Relaxed structures: P4mm BaTiO3(100) on Pm-3m CsHgF3(100)

5 cells of BaTiO3(100) on 4 of CsHgF3(100), with [012] along [010]; the film is strained by +2.9% and +1.3% in the plane and −1.1% along its normal. The learned potential PET-MAD placed the film on the substrate, for up to three pairs of terminations. DFT then relaxed up to 6 Å on each side of the interface, with the rest of the substrate held and the rest of the film rigid, and the same atoms of each slab alone.

The interface (25 Ba, 20 Cs, 60 F, 20 Hg, 75 O and 25 Ti atoms), relaxed in r2SCAN+rVV10:
225
Lattice="9.145 0 0 0 9.145 0 0 0 53.76" pbc="T T F"
F 2.279 2.288 6.778
F 6.851 2.288 6.778
F 2.279 6.86 6.778
F 6.851 6.86 6.778
Cs 4.567 4.571 6.989
Cs 9.14 4.571 6.989
Cs 4.567 9.143 6.989
Cs 9.14 9.143 6.989
Hg 2.284 2.289 9.022
Hg 6.856 2.289 9.022
Hg 2.284 6.862 9.022
Hg 6.856 6.862 9.022
F 2.279 0.001 9.074
F 6.851 0.001 9.074
F 4.57 2.275 9.072
F 9.142 2.275 9.072
F 2.279 4.574 9.074
F 6.851 4.574 9.074
F 4.57 6.847 9.072
F 9.142 6.847 9.072
F 2.284 2.283 11.312
F 6.857 2.283 11.312
F 2.284 6.856 11.312
F 6.857 6.856 11.312
Cs 4.569 4.569 11.362
Cs 9.141 4.569 11.362
Cs 4.569 9.142 11.362
Cs 9.141 9.142 11.362
F 2.286 0 13.6
F 6.859 0 13.6
F 0 2.286 13.6
Hg 2.286 2.286 13.6
F 4.572 2.286 13.6
Hg 6.859 2.286 13.6
F 2.286 4.572 13.6
F 6.859 4.572 13.6
F 0 6.859 13.6
Hg 2.286 6.859 13.6
F 4.572 6.859 13.6
Hg 6.859 6.859 13.6
Cs 0 0 15.886
Cs 4.572 0 15.886
F 2.286 2.286 15.886
F 6.859 2.286 15.886
Cs 0 4.572 15.886
Cs 4.572 4.572 15.886
F 2.286 6.859 15.886
F 6.859 6.859 15.886
F 2.286 0 18.172
F 6.859 0 18.172
F 0 2.286 18.172
Hg 2.286 2.286 18.172
F 4.572 2.286 18.172
Hg 6.859 2.286 18.172
F 2.286 4.572 18.172
F 6.859 4.572 18.172
F 0 6.859 18.172
Hg 2.286 6.859 18.172
F 4.572 6.859 18.172
Hg 6.859 6.859 18.172
Cs 0 0 20.458
Cs 4.572 0 20.458
F 2.286 2.286 20.458
F 6.859 2.286 20.458
Cs 0 4.572 20.458
Cs 4.572 4.572 20.458
F 2.286 6.859 20.458
F 6.859 6.859 20.458
F 2.286 0 22.745
F 6.859 0 22.745
F 0 2.286 22.745
Hg 2.286 2.286 22.745
F 4.572 2.286 22.745
Hg 6.859 2.286 22.745
F 2.286 4.572 22.745
F 6.859 4.572 22.745
F 0 6.859 22.745
Hg 2.286 6.859 22.745
F 4.572 6.859 22.745
Hg 6.859 6.859 22.745
Cs 9.135 0.082 24.666
Cs 8.99 4.602 24.78
Cs 4.768 9.022 24.762
F 6.759 2.325 25.016
F 6.766 6.568 25.038
F 2.578 6.857 25.003
F 1.925 2.83 25.336
Cs 4.549 4.574 25.257
F 2.521 0.328 26.226
F 0.098 6.951 26.331
F 6.998 9.009 26.497
Hg 2.227 7.632 27.216
Hg 1.75 2.276 27.349
Hg 7.556 6.594 27.446
F 0.172 0.452 27.534
F 4.169 2.202 27.491
F 7.756 3.865 27.49
F 2.19 5.35 27.502
F 5.048 7.489 27.463
Hg 6.558 1.517 27.579
O 2.18 1.245 29.224
O 6.545 5.889 29.158
O 1.144 7.548 29.246
O 5.963 2.74 29.26
Ti 5.342 7.358 29.336
O 4.738 0.143 29.44
Ti 3.959 1.798 29.401
Ti 7.788 3.585 29.387
Ti 2.062 5.314 29.43
O 7.617 8.472 29.389
Ti 0.115 9.114 29.37
O 8.578 2.009 29.493
O 2.988 3.806 29.516
O 0.288 4.667 29.464
O 3.788 6.507 29.533
Ba 4.867 4.608 31.237
Ba 8.402 6.465 31.221
O 0.304 0.132 31.315
Ba 6.631 0.943 31.306
O 3.97 1.979 31.294
O 7.532 3.855 31.284
O 5.675 7.451 31.305
Ba 2.877 8.28 31.314
Ba 1.2 2.756 31.351
O 2.015 5.645 31.351
O 4.789 0.182 33.282
O 2.165 1.069 33.281
Ti 3.871 1.778 33.302
O 8.433 2.016 33.26
O 5.797 2.899 33.276
Ti 7.512 3.617 33.283
O 2.965 3.838 33.264
O 0.287 4.703 33.285
Ti 2.004 5.423 33.272
O 6.605 5.67 33.264
O 3.944 6.545 33.273
Ti 5.644 7.252 33.254
O 1.107 7.491 33.294
O 7.62 8.378 33.26
Ti 0.171 9.074 33.283
O 0.255 0.155 35.233
Ba 6.613 0.95 35.231
O 3.913 1.984 35.233
Ba 1.126 2.779 35.231
O 7.571 3.813 35.233
Ba 4.784 4.608 35.231
O 2.084 5.642 35.233
Ba 8.442 6.437 35.231
O 5.742 7.471 35.233
Ba 2.955 8.266 35.231
O 4.775 0.183 37.199
O 2.131 1.082 37.199
Ti 3.839 1.769 37.199
O 8.433 2.012 37.199
O 5.789 2.911 37.199
Ti 7.497 3.598 37.199
O 2.946 3.841 37.199
O 0.302 4.74 37.199
Ti 2.01 5.427 37.199
O 6.604 5.67 37.199
O 3.96 6.569 37.199
Ti 5.668 7.256 37.199
O 1.117 7.499 37.199
O 7.618 8.398 37.199
Ti 0.181 9.085 37.199
O 0.255 0.155 39.168
Ba 6.613 0.95 39.165
O 3.913 1.984 39.168
Ba 1.126 2.779 39.165
O 7.571 3.813 39.168
Ba 4.784 4.608 39.165
O 2.084 5.642 39.168
Ba 8.442 6.437 39.165
O 5.742 7.471 39.168
Ba 2.955 8.266 39.165
O 4.775 0.183 41.133
O 2.131 1.082 41.134
Ti 3.839 1.769 41.133
O 8.433 2.012 41.133
O 5.789 2.911 41.134
Ti 7.497 3.598 41.133
O 2.946 3.841 41.133
O 0.302 4.74 41.134
Ti 2.01 5.427 41.133
O 6.604 5.67 41.133
O 3.96 6.569 41.134
Ti 5.668 7.256 41.133
O 1.117 7.499 41.133
O 7.618 8.398 41.134
Ti 0.181 9.085 41.133
O 0.254 0.159 43.083
Ba 6.616 0.946 43.074
O 3.912 1.988 43.083
Ba 1.129 2.775 43.074
O 7.57 3.817 43.083
Ba 4.787 4.604 43.074
O 2.083 5.646 43.083
Ba 8.445 6.433 43.074
O 5.741 7.475 43.083
Ba 2.958 8.262 43.074
O 4.778 0.154 45.084
O 2.116 1.042 45.083
Ti 3.849 1.793 45.099
O 8.436 1.983 45.084
O 5.774 2.87 45.083
Ti 7.507 3.622 45.099
O 2.949 3.812 45.084
O 0.287 4.7 45.083
Ti 2.02 5.451 45.099
O 6.607 5.641 45.084
O 3.945 6.529 45.083
Ti 5.678 7.28 45.099
O 1.12 7.47 45.084
O 7.603 8.358 45.083
Ti 0.191 9.109 45.099
Ba 6.613 0.928 46.906
Ba 1.126 2.757 46.906
Ba 4.784 4.586 46.906
Ba 8.442 6.415 46.906
Ba 2.955 8.244 46.906
O 0.255 0.169 46.969
O 3.913 1.998 46.969
O 7.571 3.827 46.969
O 2.084 5.656 46.969
O 5.742 7.485 46.969

The strained slab of P4mm BaTiO3(100) alone (25 Ba, 75 O and 25 Ti atoms), relaxed in r2SCAN+rVV10:
125
Lattice="9.145 0 0 0 9.145 0 0 0 30.72" pbc="T T F"
O 4.81 0.266 6.558
O 2.186 1.145 6.554
O 8.46 2.104 6.555
O 5.833 2.971 6.557
O 2.975 3.932 6.559
O 0.352 4.805 6.559
O 6.634 5.756 6.555
O 4.011 6.632 6.558
O 1.152 7.585 6.557
O 7.675 8.462 6.555
Ti 3.864 1.796 6.666
Ti 7.51 3.629 6.666
Ti 2.027 5.459 6.667
Ti 5.685 7.285 6.666
Ti 0.205 9.113 6.665
Ba 6.638 0.982 8.422
Ba 1.147 2.813 8.417
Ba 4.802 4.641 8.424
Ba 8.462 6.47 8.422
Ba 2.977 8.3 8.425
O 0.272 0.179 8.517
O 3.928 2.005 8.518
O 7.581 3.836 8.518
O 2.098 5.667 8.52
O 5.758 7.493 8.518
O 4.794 0.202 10.483
O 2.15 1.084 10.484
Ti 3.852 1.781 10.501
O 8.452 2.031 10.482
O 5.808 2.913 10.484
Ti 7.51 3.61 10.501
O 2.964 3.86 10.483
O 0.32 4.742 10.483
Ti 2.022 5.438 10.5
O 6.623 5.689 10.484
O 3.98 6.571 10.484
Ti 5.681 7.268 10.501
O 1.136 7.519 10.484
O 7.638 8.401 10.483
Ti 0.195 9.098 10.501
O 0.268 0.17 12.44
Ba 6.627 0.966 12.438
O 3.926 1.999 12.44
Ba 1.14 2.795 12.438
O 7.585 3.828 12.44
Ba 4.798 4.624 12.438
O 2.097 5.657 12.44
Ba 8.456 6.453 12.438
O 5.755 7.486 12.44
Ba 2.969 8.282 12.438
O 4.789 0.199 14.406
O 2.145 1.097 14.406
Ti 3.853 1.785 14.406
O 8.447 2.028 14.406
O 5.803 2.926 14.406
Ti 7.511 3.614 14.406
O 2.96 3.857 14.406
O 0.316 4.755 14.406
Ti 2.024 5.443 14.406
O 6.618 5.686 14.406
O 3.974 6.584 14.406
Ti 5.682 7.272 14.406
O 1.131 7.515 14.406
O 7.632 8.413 14.406
Ti 0.195 9.101 14.406
O 0.268 0.17 16.375
Ba 6.627 0.966 16.372
O 3.926 1.999 16.375
Ba 1.14 2.795 16.372
O 7.585 3.828 16.375
Ba 4.798 4.624 16.372
O 2.097 5.657 16.375
Ba 8.456 6.453 16.372
O 5.755 7.486 16.375
Ba 2.969 8.282 16.372
O 4.789 0.199 18.34
O 2.145 1.097 18.341
Ti 3.853 1.785 18.34
O 8.447 2.028 18.34
O 5.803 2.926 18.341
Ti 7.511 3.614 18.34
O 2.96 3.857 18.34
O 0.316 4.755 18.341
Ti 2.024 5.443 18.34
O 6.618 5.686 18.34
O 3.974 6.584 18.341
Ti 5.682 7.272 18.34
O 1.131 7.515 18.34
O 7.632 8.413 18.341
Ti 0.195 9.101 18.34
O 0.268 0.175 20.29
Ba 6.629 0.962 20.281
O 3.926 2.004 20.29
Ba 1.142 2.791 20.281
O 7.584 3.833 20.29
Ba 4.8 4.62 20.281
O 2.097 5.662 20.29
Ba 8.458 6.449 20.281
O 5.755 7.491 20.29
Ba 2.971 8.278 20.281
O 4.792 0.169 22.29
O 2.13 1.057 22.29
Ti 3.862 1.809 22.306
O 8.45 1.998 22.29
O 5.788 2.886 22.29
Ti 7.52 3.638 22.306
O 2.963 3.827 22.29
O 0.301 4.715 22.29
Ti 2.033 5.467 22.306
O 6.621 5.656 22.29
O 3.959 6.544 22.29
Ti 5.691 7.296 22.306
O 1.134 7.485 22.29
O 7.617 8.373 22.29
Ti 0.204 9.125 22.306
Ba 6.627 0.944 24.113
Ba 1.14 2.773 24.113
Ba 4.798 4.602 24.113
Ba 8.456 6.431 24.113
Ba 2.969 8.26 24.113
O 0.268 0.184 24.176
O 3.926 2.013 24.176
O 7.584 3.842 24.176
O 2.097 5.671 24.176
O 5.755 7.5 24.176

The interface (25 Ba, 20 Cs, 60 F, 20 Hg, 75 O and 25 Ti atoms), relaxed in r2SCAN+rVV10:
225
Lattice="9.145 0 0 0 9.145 0 0 0 53.76" pbc="T T F"
F 2.279 2.288 6.644
F 6.851 2.288 6.644
F 2.279 6.86 6.644
F 6.851 6.86 6.644
Cs 4.567 4.571 6.855
Cs 9.14 4.571 6.855
Cs 4.567 9.143 6.855
Cs 9.14 9.143 6.855
F 2.279 0.001 8.94
F 6.851 0.001 8.94
Hg 2.284 2.289 8.888
F 4.57 2.275 8.938
Hg 6.856 2.289 8.888
F 9.142 2.275 8.938
F 2.279 4.574 8.94
F 6.851 4.574 8.94
F 4.57 6.847 8.938
F 9.142 6.847 8.938
Hg 2.284 6.862 8.888
Hg 6.856 6.862 8.888
F 2.284 2.283 11.178
F 6.857 2.283 11.178
Cs 4.569 4.569 11.228
Cs 9.141 4.569 11.228
F 2.284 6.856 11.178
F 6.857 6.856 11.178
Cs 4.569 9.142 11.228
Cs 9.141 9.142 11.228
F 2.286 0 13.465
F 6.859 0 13.465
F 0 2.286 13.465
Hg 2.286 2.286 13.465
F 4.572 2.286 13.465
Hg 6.859 2.286 13.465
F 2.286 4.572 13.465
F 6.859 4.572 13.465
F 0 6.859 13.465
Hg 2.286 6.859 13.465
F 4.572 6.859 13.465
Hg 6.859 6.859 13.465
Cs 0 0 15.752
Cs 4.572 0 15.752
F 2.286 2.286 15.752
F 6.859 2.286 15.752
Cs 0 4.572 15.752
Cs 4.572 4.572 15.752
F 2.286 6.859 15.752
F 6.859 6.859 15.752
F 2.286 0 18.038
F 6.859 0 18.038
F 0 2.286 18.038
Hg 2.286 2.286 18.038
F 4.572 2.286 18.038
Hg 6.859 2.286 18.038
F 2.286 4.572 18.038
F 6.859 4.572 18.038
F 0 6.859 18.038
Hg 2.286 6.859 18.038
F 4.572 6.859 18.038
Hg 6.859 6.859 18.038
Cs 0 0 20.324
Cs 4.572 0 20.324
F 2.286 2.286 20.324
F 6.859 2.286 20.324
Cs 0 4.572 20.324
Cs 4.572 4.572 20.324
F 2.286 6.859 20.324
F 6.859 6.859 20.324
F 2.286 0 22.611
F 6.859 0 22.611
F 0 2.286 22.611
Hg 2.286 2.286 22.611
F 4.572 2.286 22.611
Hg 6.859 2.286 22.611
F 2.286 4.572 22.611
F 6.859 4.572 22.611
F 0 6.859 22.611
Hg 2.286 6.859 22.611
F 4.572 6.859 22.611
Hg 6.859 6.859 22.611
Cs 4.577 0.003 24.65
Cs 9.142 4.573 24.65
Cs 4.572 4.572 24.837
F 2.558 2.125 24.924
F 7.009 2.554 24.907
F 2.14 6.59 24.912
F 6.591 7.001 24.904
Cs 0.001 0.005 25.047
F 6.756 0.331 26.897
F 0.323 2.396 26.895
F 8.8 6.762 26.894
F 2.388 8.801 26.898
Hg 1.794 6.173 27.147
Hg 2.983 1.792 27.164
F 5.144 2.652 27.209
Hg 7.352 2.988 27.166
F 2.634 4.022 27.214
F 6.488 5.137 27.229
F 4.023 6.502 27.247
Hg 6.165 7.352 27.151
Ba 4.539 4.536 29.16
O 3.543 1.81 29.343
O 7.414 3.594 29.363
O 1.784 5.667 29.355
Ba 8.258 6.315 29.437
O 5.633 7.426 29.369
O 0.028 0.089 29.524
Ba 6.384 0.851 29.457
Ba 0.862 2.708 29.469
Ba 2.765 8.247 29.458
O 4.543 0.113 31.313
Ti 3.594 1.723 31.33
O 5.524 2.802 31.269
Ti 7.237 3.506 31.324
O 2.739 3.768 31.258
O 0.089 4.628 31.314
Ti 1.801 5.389 31.312
O 6.398 5.531 31.282
O 3.759 6.463 31.271
Ti 5.495 7.153 31.307
Ti 9.102 9.002 31.31
O 1.894 0.985 31.392
O 8.174 1.903 31.391
O 0.919 7.378 31.376
O 7.368 8.245 31.376
Ba 6.391 0.843 33.308
O 3.687 1.913 33.287
Ba 0.886 2.69 33.308
O 7.317 3.727 33.284
Ba 4.551 4.526 33.275
O 1.877 5.536 33.279
Ba 8.226 6.353 33.305
O 5.507 7.349 33.277
Ba 2.727 8.18 33.301
O 0.03 0.08 33.356
O 4.546 0.089 35.254
O 1.902 0.987 35.255
Ti 3.61 1.675 35.254
O 8.204 1.918 35.254
O 5.56 2.816 35.255
Ti 7.268 3.504 35.254
O 2.717 3.747 35.254
O 0.073 4.645 35.255
Ti 1.781 5.333 35.254
O 6.375 5.576 35.254
O 3.731 6.474 35.255
Ti 5.439 7.162 35.254
O 0.888 7.405 35.254
O 7.389 8.303 35.255
Ti 9.097 8.991 35.254
O 0.025 0.06 37.223
Ba 6.384 0.856 37.221
O 3.683 1.889 37.223
Ba 0.897 2.685 37.221
O 7.341 3.718 37.223
Ba 4.555 4.514 37.221
O 1.854 5.547 37.223
Ba 8.213 6.343 37.221
O 5.512 7.376 37.223
Ba 2.726 8.172 37.221
O 4.546 0.089 39.189
O 1.902 0.987 39.189
Ti 3.61 1.675 39.188
O 8.204 1.918 39.189
O 5.56 2.816 39.189
Ti 7.268 3.504 39.188
O 2.717 3.747 39.189
O 0.073 4.645 39.189
Ti 1.781 5.333 39.188
O 6.375 5.576 39.189
O 3.731 6.474 39.189
Ti 5.439 7.162 39.188
O 0.888 7.405 39.189
O 7.389 8.303 39.189
Ti 9.097 8.991 39.188
O 0.025 0.06 41.157
Ba 6.384 0.856 41.155
O 3.683 1.889 41.157
Ba 0.897 2.685 41.155
O 7.341 3.718 41.157
Ba 4.555 4.514 41.155
O 1.854 5.547 41.157
Ba 8.213 6.343 41.155
O 5.512 7.376 41.157
Ba 2.726 8.172 41.155
O 4.549 0.095 43.112
O 1.911 0.977 43.113
Ti 3.607 1.669 43.097
O 8.207 1.924 43.112
O 5.569 2.806 43.113
Ti 7.265 3.498 43.097
O 2.72 3.753 43.112
O 0.082 4.635 43.113
Ti 1.778 5.327 43.097
O 6.378 5.582 43.112
O 3.74 6.464 43.113
Ti 5.436 7.156 43.097
O 0.891 7.411 43.112
O 7.398 8.293 43.113
Ti 9.094 8.985 43.097
O 0.025 0.064 45.075
O 3.683 1.893 45.075
O 7.341 3.722 45.075
O 1.854 5.551 45.075
O 5.512 7.38 45.075
Ba 6.391 0.866 45.174
Ba 0.904 2.695 45.174
Ba 4.562 4.524 45.174
Ba 8.22 6.353 45.174
Ba 2.733 8.182 45.174
Ti 3.615 1.686 46.934
Ti 7.273 3.515 46.934
Ti 1.786 5.344 46.934
Ti 5.444 7.173 46.934
Ti 9.102 9.002 46.934
O 4.561 0.157 47.048
O 1.943 1.031 47.048
O 8.219 1.986 47.048
O 5.601 2.86 47.048
O 2.732 3.815 47.048
O 0.114 4.689 47.048
O 6.389 5.644 47.048
O 3.772 6.518 47.048
O 0.902 7.473 47.048
O 7.43 8.347 47.048

The strained slab of P4mm BaTiO3(100) alone (25 Ba, 75 O and 25 Ti atoms), relaxed in r2SCAN+rVV10:
125
Lattice="9.145 0 0 0 9.145 0 0 0 30.72" pbc="T T F"
O 0.027 0.078 6.542
O 3.686 1.906 6.542
O 7.344 3.736 6.542
O 1.857 5.564 6.542
O 5.514 7.394 6.542
Ba 6.386 0.85 6.61
Ba 0.899 2.678 6.61
Ba 4.557 4.507 6.61
Ba 8.215 6.335 6.609
Ba 2.73 8.165 6.61
O 4.555 0.069 8.433
O 1.889 0.958 8.433
Ti 3.623 1.71 8.415
O 8.213 1.898 8.433
O 5.547 2.787 8.433
Ti 7.281 3.539 8.415
O 2.726 3.727 8.433
O 0.06 4.616 8.433
Ti 1.794 5.368 8.415
O 6.384 5.556 8.433
O 3.718 6.445 8.433
Ti 5.452 7.197 8.415
O 0.897 7.385 8.432
O 7.376 8.274 8.433
Ti 9.11 9.026 8.415
O 0.028 0.069 10.427
Ba 6.389 0.864 10.446
O 3.686 1.899 10.427
Ba 0.901 2.694 10.446
O 7.344 3.728 10.427
Ba 4.559 4.523 10.446
O 1.857 5.557 10.428
Ba 8.218 6.351 10.446
O 5.515 7.386 10.427
Ba 2.73 8.18 10.446
O 4.549 0.096 12.382
O 1.905 0.995 12.382
Ti 3.613 1.682 12.381
O 8.207 1.925 12.382
O 5.563 2.824 12.382
Ti 7.271 3.511 12.381
O 2.72 3.754 12.382
O 0.076 4.653 12.382
Ti 1.784 5.34 12.381
O 6.378 5.583 12.382
O 3.734 6.482 12.382
Ti 5.442 7.169 12.381
O 0.891 7.412 12.382
O 7.392 8.311 12.382
Ti 9.1 8.998 12.381
Ba 6.387 0.863 14.348
Ba 0.9 2.692 14.348
Ba 4.558 4.521 14.348
Ba 8.216 6.351 14.348
Ba 2.729 8.18 14.348
O 0.029 0.068 14.35
O 3.687 1.897 14.35
O 7.345 3.726 14.35
O 1.857 5.555 14.35
O 5.516 7.384 14.35
O 4.549 0.096 16.316
O 1.905 0.995 16.316
Ti 3.613 1.682 16.316
O 8.207 1.925 16.316
O 5.563 2.824 16.316
Ti 7.271 3.511 16.316
O 2.72 3.754 16.316
O 0.076 4.653 16.316
Ti 1.784 5.34 16.316
O 6.378 5.583 16.316
O 3.734 6.482 16.316
Ti 5.442 7.169 16.316
O 0.891 7.412 16.316
O 7.392 8.311 16.316
Ti 9.1 8.998 16.316
O 0.029 0.068 18.285
Ba 6.387 0.863 18.282
O 3.687 1.897 18.285
Ba 0.9 2.692 18.282
O 7.345 3.726 18.285
Ba 4.558 4.521 18.282
O 1.857 5.555 18.285
Ba 8.216 6.351 18.282
O 5.516 7.384 18.285
Ba 2.729 8.18 18.282
O 4.552 0.102 20.24
O 1.914 0.985 20.24
Ti 3.61 1.677 20.224
O 8.21 1.931 20.24
O 5.572 2.813 20.24
Ti 7.269 3.506 20.224
O 2.723 3.76 20.24
O 0.085 4.643 20.24
Ti 1.781 5.335 20.224
O 6.381 5.589 20.24
O 3.743 6.472 20.24
Ti 5.439 7.164 20.224
O 0.894 7.418 20.24
O 7.401 8.301 20.24
Ti 9.098 8.993 20.224
O 0.028 0.072 22.202
O 3.686 1.901 22.202
O 7.344 3.73 22.202
O 1.857 5.559 22.202
O 5.515 7.388 22.202
Ba 6.394 0.873 22.301
Ba 0.907 2.702 22.301
Ba 4.565 4.531 22.301
Ba 8.223 6.36 22.301
Ba 2.736 8.189 22.301
Ti 3.618 1.693 24.061
Ti 7.276 3.522 24.061
Ti 1.789 5.351 24.061
Ti 5.447 7.18 24.061
Ti 9.105 9.009 24.061
O 4.564 0.164 24.175
O 1.946 1.039 24.176
O 8.222 1.993 24.175
O 5.604 2.868 24.176
O 2.735 3.822 24.175
O 0.117 4.697 24.176
O 6.393 5.651 24.175
O 3.775 6.526 24.176
O 0.906 7.48 24.175
O 7.433 8.355 24.176

The interface (25 Ba, 20 Cs, 60 F, 20 Hg, 75 O and 25 Ti atoms), relaxed in r2SCAN+rVV10:
225
Lattice="9.145 0 0 0 9.145 0 0 0 56" pbc="T T F"
F 2.281 0 7.482
F 6.853 0 7.482
Hg 2.282 2.286 7.47
F 4.571 2.28 7.487
Hg 6.855 2.286 7.47
F 9.143 2.28 7.487
F 2.281 4.573 7.482
F 6.853 4.573 7.482
Hg 2.282 6.859 7.47
F 4.571 6.853 7.487
Hg 6.855 6.859 7.47
F 9.143 6.853 7.487
Cs 4.569 4.569 9.725
Cs 9.141 4.569 9.725
Cs 4.569 9.142 9.725
Cs 9.141 9.142 9.725
F 2.284 2.281 9.79
F 6.857 2.281 9.79
F 2.284 6.853 9.79
F 6.857 6.853 9.79
F 2.286 0 12.062
F 6.859 0 12.062
F 0 2.286 12.062
Hg 2.286 2.286 12.062
F 4.572 2.286 12.062
Hg 6.859 2.286 12.062
F 2.286 4.572 12.062
F 6.859 4.572 12.062
F 0 6.859 12.062
Hg 2.286 6.859 12.062
F 4.572 6.859 12.062
Hg 6.859 6.859 12.062
Cs 0 0 14.348
Cs 4.572 0 14.348
F 2.286 2.286 14.348
F 6.859 2.286 14.348
Cs 0 4.572 14.348
Cs 4.572 4.572 14.348
F 2.286 6.859 14.348
F 6.859 6.859 14.348
F 2.286 0 16.635
F 6.859 0 16.635
F 0 2.286 16.635
Hg 2.286 2.286 16.635
F 4.572 2.286 16.635
Hg 6.859 2.286 16.635
F 2.286 4.572 16.635
F 6.859 4.572 16.635
F 0 6.859 16.635
Hg 2.286 6.859 16.635
F 4.572 6.859 16.635
Hg 6.859 6.859 16.635
Cs 0 0 18.921
Cs 4.572 0 18.921
F 2.286 2.286 18.921
F 6.859 2.286 18.921
Cs 0 4.572 18.921
Cs 4.572 4.572 18.921
F 2.286 6.859 18.921
F 6.859 6.859 18.921
F 2.286 0 21.207
F 6.859 0 21.207
F 0 2.286 21.207
Hg 2.286 2.286 21.207
F 4.572 2.286 21.207
Hg 6.859 2.286 21.207
F 2.286 4.572 21.207
F 6.859 4.572 21.207
F 0 6.859 21.207
Hg 2.286 6.859 21.207
F 4.572 6.859 21.207
Hg 6.859 6.859 21.207
Cs 4.521 0.013 23.45
Cs 9.121 0.026 23.481
F 2.268 2.298 23.483
F 6.806 2.285 23.466
Cs 4.521 4.525 23.466
Cs 9.119 4.516 23.456
F 6.817 6.807 23.535
F 2.239 6.854 23.494
F 4.492 6.812 25.524
F 9.105 6.794 25.516
F 2.277 0.133 25.744
F 6.774 0.083 25.692
Hg 6.811 6.8 25.712
Hg 2.207 6.879 25.714
Hg 6.758 2.202 25.816
F 6.656 4.333 25.843
F 2.135 4.462 25.797
F 9.063 2.21 25.9
Hg 2.186 2.295 25.866
F 4.453 2.297 26.068
F 6.803 6.766 27.811
Cs 8.859 4.497 27.929
Cs 4.232 4.769 27.927
F 2.332 6.951 27.861
Cs 4.6 8.968 27.867
Cs 0.24 9.034 28.182
F 1.846 2.699 28.722
F 6.93 1.161 28.887
O 2.528 0.839 30.693
O 9.124 1.902 30.696
Ti 1.666 2.433 30.663
O 0.447 4.866 30.733
O 4.135 6.501 30.75
O 7.854 8.31 30.748
O 5.205 0.012 30.807
Ti 6.831 0.709 30.757
O 3.478 3.714 30.807
O 6.929 5.548 30.822
O 1.451 7.414 30.839
O 6.066 2.849 30.886
Ti 5.183 4.407 31.023
Ti 8.625 6.334 30.979
Ti 3.147 8.011 30.961
Ba 7.992 3.51 32.615
Ba 2.33 5.338 32.642
O 7.008 0.934 32.728
Ba 4.234 1.72 32.714
O 1.599 2.71 32.717
Ba 5.973 7.263 32.719
Ba 0.499 9.119 32.696
O 5.152 4.625 32.825
O 8.731 6.458 32.798
O 3.287 8.22 32.781
O 5.212 0.017 34.711
Ti 6.915 0.723 34.709
O 2.374 0.934 34.734
O 8.886 1.849 34.703
Ti 1.461 2.534 34.69
O 6.031 2.782 34.725
O 3.384 3.655 34.743
O 0.532 4.621 34.699
O 4.173 6.444 34.744
O 1.524 7.319 34.736
O 7.848 8.28 34.732
Ti 5.093 4.358 34.775
O 7.023 5.492 34.755
Ti 8.719 6.192 34.767
Ti 3.216 8.013 34.767
O 6.984 0.923 36.688
Ba 4.197 1.719 36.686
O 1.496 2.752 36.688
Ba 7.855 3.548 36.686
O 5.155 4.581 36.688
Ba 2.368 5.377 36.686
O 8.812 6.41 36.688
Ba 6.026 7.206 36.686
O 3.325 8.239 36.688
Ba 0.539 9.035 36.686
O 5.202 0.021 38.654
Ti 6.91 0.709 38.653
O 2.359 0.952 38.654
O 8.86 1.85 38.654
Ti 1.423 2.538 38.653
O 6.017 2.781 38.654
O 3.373 3.679 38.654
Ti 5.081 4.367 38.653
O 0.53 4.61 38.654
O 7.031 5.508 38.654
Ti 8.739 6.196 38.653
O 4.188 6.439 38.654
O 1.544 7.337 38.654
Ti 3.252 8.025 38.653
O 7.846 8.268 38.654
O 6.984 0.923 40.623
Ba 4.197 1.719 40.62
O 1.496 2.752 40.623
Ba 7.855 3.548 40.62
O 5.155 4.581 40.623
Ba 2.368 5.377 40.62
O 8.812 6.41 40.623
Ba 6.026 7.206 40.62
O 3.325 8.239 40.623
Ba 0.539 9.035 40.62
O 5.202 0.021 42.589
Ti 6.91 0.709 42.588
O 2.359 0.952 42.588
O 8.86 1.85 42.589
Ti 1.423 2.538 42.588
O 6.017 2.781 42.588
O 3.373 3.679 42.589
Ti 5.081 4.367 42.588
O 0.53 4.61 42.588
O 7.031 5.508 42.589
Ti 8.739 6.196 42.588
O 4.188 6.439 42.588
O 1.544 7.337 42.589
Ti 3.252 8.025 42.588
O 7.846 8.268 42.588
O 6.983 0.928 44.538
Ba 4.199 1.715 44.529
O 1.496 2.757 44.538
Ba 7.857 3.544 44.529
O 5.154 4.586 44.538
Ba 2.37 5.373 44.529
O 8.812 6.415 44.538
Ba 6.028 7.202 44.529
O 3.325 8.244 44.538
Ba 0.541 9.031 44.529
O 2.362 0.922 46.538
O 8.845 1.81 46.538
O 6.02 2.751 46.538
O 3.358 3.639 46.538
O 0.533 4.58 46.538
O 7.016 5.468 46.538
O 4.191 6.409 46.538
O 1.529 7.297 46.538
O 7.849 8.238 46.538
O 5.187 9.126 46.538
Ti 6.919 0.733 46.554
Ti 1.432 2.562 46.554
Ti 5.09 4.391 46.554
Ti 8.748 6.22 46.554
Ti 3.261 8.049 46.554
O 6.983 0.937 48.424
Ba 4.197 1.697 48.361
O 1.496 2.766 48.424
Ba 7.855 3.526 48.361
O 5.154 4.595 48.424
Ba 2.368 5.355 48.361
O 8.812 6.424 48.424
Ba 6.026 7.184 48.361
O 3.325 8.253 48.424
Ba 0.539 9.013 48.361
